Relaxed structures from a DFT study of these cases:
- perovskite SrTiO3 with 6 Hf for Ti in 8 formula units; one quasi-random cell, stress-free
- perovskite SrHfO3; stress-free

They can include metastable forms, forms that only their symmetry keeps from distorting, and reference structures, such as a clean host or a free molecule. Many lattices were held, and may come from another functional. Learned potentials proposed many of the starting structures, and made any amorphous part.

A crystal, started in the perovskite structure (6 Hf, 24 O, 8 Sr and 2 Ti atoms), loosely relaxed in PBEsol with the lattice free:
40
Lattice="8.0533 -0.0026 -0.0066 -0.0026 8.0427 0.0032 -0.0066 0.0032 8.0935" pbc="T T T"
O 2.345 1.631 0.018
O 5.676 2.151 0.002
O 2.134 6.403 0.009
Sr 7.92 4.076 0.079
Sr 4.018 4.038 0.155
O 1.831 4.019 1.614
O 8.043 1.745 1.681
O 7.981 6.255 1.874
O 5.782 7.967 1.897
Hf 2.005 2 2.047
Hf 6.036 1.992 2.029
Hf 2.001 6.024 2.037
O 6.289 4.077 2.117
O 4.082 5.795 2.132
Ti 6.041 6.021 2.153
O 4.029 2.273 2.372
O 2.189 8.027 2.471
O 6.393 1.835 4.048
O 6.16 6.167 3.983
Sr 4.156 7.972 4.021
Sr 8.043 7.981 3.97
O 1.671 2.374 4.065
O 1.862 5.645 4.057
Sr 3.952 4.051 4.159
Sr 7.896 4.072 4.165
O 4.022 1.753 5.706
O 1.682 8.03 5.78
O 5.824 4.074 5.863
O 4.08 6.269 5.915
Hf 2.004 2.004 6.093
Hf 6.028 1.995 6.077
Hf 2.003 6.023 6.084
O 7.975 5.77 6.194
Ti 6.015 5.998 6.201
O 6.24 7.964 6.23
O 8.035 2.266 6.443
O 2.332 4.021 6.401
O 5.89 5.862 8.031
Sr 0.031 7.998 8.03
Sr 4.145 7.958 8.045

A crystal, started in the perovskite structure (Hf3Sr4TiO12), loosely relaxed in PBEsol with the lattice free:
{"group": "Cmc2_1", "cell": {"a": 11.395, "b": 11.422, "c": 8.056}, "sites": [["Hf", "4a", 0, 0.4998, 0.7557], ["Hf", "8b", 0.2498, 0.2501, 0.7537], ["O", "4a", 0, 0.019, 0.9949], ["O", "4a", 0, 0.4522, 0.5053], ["O", "8b", 0.1207, 0.1212, 0.2697], ["O", "8b", 0.1207, 0.1215, 0.7287], ["O", "8b", 0.1262, 0.3755, 0.2017], ["O", "8b", 0.1265, 0.3755, 0.8081], ["O", "8b", 0.2335, 0.285, 0.5031], ["Sr", "4a", 0, 0.2364, 0.5045], ["Sr", "4a", 0, 0.2464, 0.0079], ["Sr", "8b", 0.2443, 0.0027, 0.5067], ["Ti", "4a", 0, 0.0019, 0.768]]}

A crystal, started in the perovskite structure (Hf3Sr4TiO12), relaxed in PBEsol with the lattice free:
{"group": "P2_1", "cell": {"a": 8.052, "b": 8.077, "c": 8.058, "beta": 90.1}, "sites": [["Hf", "2a", 0, 0.246, 0.4994], ["Hf", "2a", 0.4994, 0.7465, 0.9999], ["Hf", "2a", 0.4999, 0.2477, 0.4997], ["O", "2a", 0.018, 0.4873, 0.0213], ["O", "2a", 0.0224, 0.7216, 0.7582], ["O", "2a", 0.0232, 0.2629, 0.7578], ["O", "2a", 0.0518, 0.9955, 0.5143], ["O", "2a", 0.2416, 0.7651, 0.0244], ["O", "2a", 0.2421, 0.2211, 0.0234], ["O", "2a", 0.2491, 0.2967, 0.4771], ["O", "2a", 0.2493, 0.6969, 0.4777], ["O", "2a", 0.4634, 0.9973, 0.4459], ["O", "2a", 0.4732, 0.496, 0.9571], ["O", "2a", 0.4741, 0.7961, 0.751], ["O", "2a", 0.4747, 0.1982, 0.7506], ["Sr", "2a", 0.231, 0.9974, 0.2444], ["Sr", "2a", 0.2352, 0.999, 0.7677], ["Sr", "2a", 0.2518, 0.4979, 0.7406], ["Sr", "2a", 0.2567, 0.4995, 0.2353], ["Ti", "2a", 0.0025, 0.2612, 0.0013]]}

A crystal, started in the perovskite structure (Hf3Sr4TiO12), relaxed in r2SCAN+rVV10 with the lattice free:
{"group": "P2_1", "cell": {"a": 8.065, "b": 8.077, "c": 8.07, "beta": 90.03}, "sites": [["Hf", "2a", 0.0001, 0.7524, 0.4998], ["Hf", "2a", 0.0004, 0.2536, 0.9999], ["Hf", "2a", 0.4999, 0.7539, 0.4996], ["O", "2a", 0.021, 0.8012, 0.7507], ["O", "2a", 0.0213, 0.5041, 0.9557], ["O", "2a", 0.0217, 0.2049, 0.751], ["O", "2a", 0.0381, 0.0028, 0.4486], ["O", "2a", 0.2507, 0.3022, 0.4822], ["O", "2a", 0.2509, 0.7044, 0.4816], ["O", "2a", 0.2578, 0.7749, 0.0195], ["O", "2a", 0.2583, 0.2387, 0.0202], ["O", "2a", 0.45, 0.0044, 0.5126], ["O", "2a", 0.481, 0.7399, 0.7578], ["O", "2a", 0.4816, 0.2748, 0.758], ["O", "2a", 0.4846, 0.5121, 0.0175], ["Sr", "2a", 0.2471, 0.5008, 0.2372], ["Sr", "2a", 0.2501, 0.5019, 0.7442], ["Sr", "2a", 0.2623, 0.0012, 0.7644], ["Sr", "2a", 0.2668, 0.0025, 0.2424], ["Ti", "2a", 0.4981, 0.7396, 0.0011]]}

A crystal, started in the perovskite structure (Hf3Sr4TiO12), relaxed in LDA with the lattice free:
{"group": "P2_1", "cell": {"a": 7.982, "b": 7.997, "c": 7.99, "beta": 90.09}, "sites": [["Hf", "2a", 0, 0.2459, 0.4994], ["Hf", "2a", 0.4995, 0.7465, 0.9998], ["Hf", "2a", 0.4999, 0.2475, 0.4997], ["O", "2a", 0.0179, 0.4889, 0.021], ["O", "2a", 0.0238, 0.7218, 0.7584], ["O", "2a", 0.0245, 0.2633, 0.7579], ["O", "2a", 0.0545, 0.9956, 0.514], ["O", "2a", 0.2414, 0.7656, 0.0257], ["O", "2a", 0.2419, 0.2213, 0.0248], ["O", "2a", 0.2491, 0.2989, 0.4757], ["O", "2a", 0.2493, 0.6947, 0.4764], ["O", "2a", 0.4628, 0.9973, 0.443], ["O", "2a", 0.4725, 0.4961, 0.9552], ["O", "2a", 0.4728, 0.7983, 0.751], ["O", "2a", 0.4732, 0.1962, 0.7506], ["Sr", "2a", 0.2299, 0.9971, 0.2441], ["Sr", "2a", 0.2337, 0.9987, 0.769], ["Sr", "2a", 0.252, 0.4974, 0.7396], ["Sr", "2a", 0.2574, 0.4991, 0.2337], ["Ti", "2a", 0.0022, 0.2597, 0.0011]]}
